Relaxed crystal structures

YZnPO (R-3m), relaxed in PBE:
{"group": "R-3m", "cell": {"a": 3.896, "c": 30.423}, "sites": [["Y", "6c", 0, 0, 0.3796], ["Zn", "6c", 0, 0, 0.1963], ["P", "6c", 0, 0, 0.1118], ["O", "6c", 0, 0, 0.3054]]}

SrZnPH (P4/nmm), relaxed in PBE:
{"group": "P4/nmm", "origin": 2, "cell": {"a": 4.035, "c": 8.889}, "sites": [["Sr", "2c", 0.25, 0.25, 0.1585], ["Zn", "2b", 0.75, 0.25, 0.5], ["P", "2c", 0.25, 0.25, 0.6658], ["H", "2a", 0.75, 0.25, 0]]}
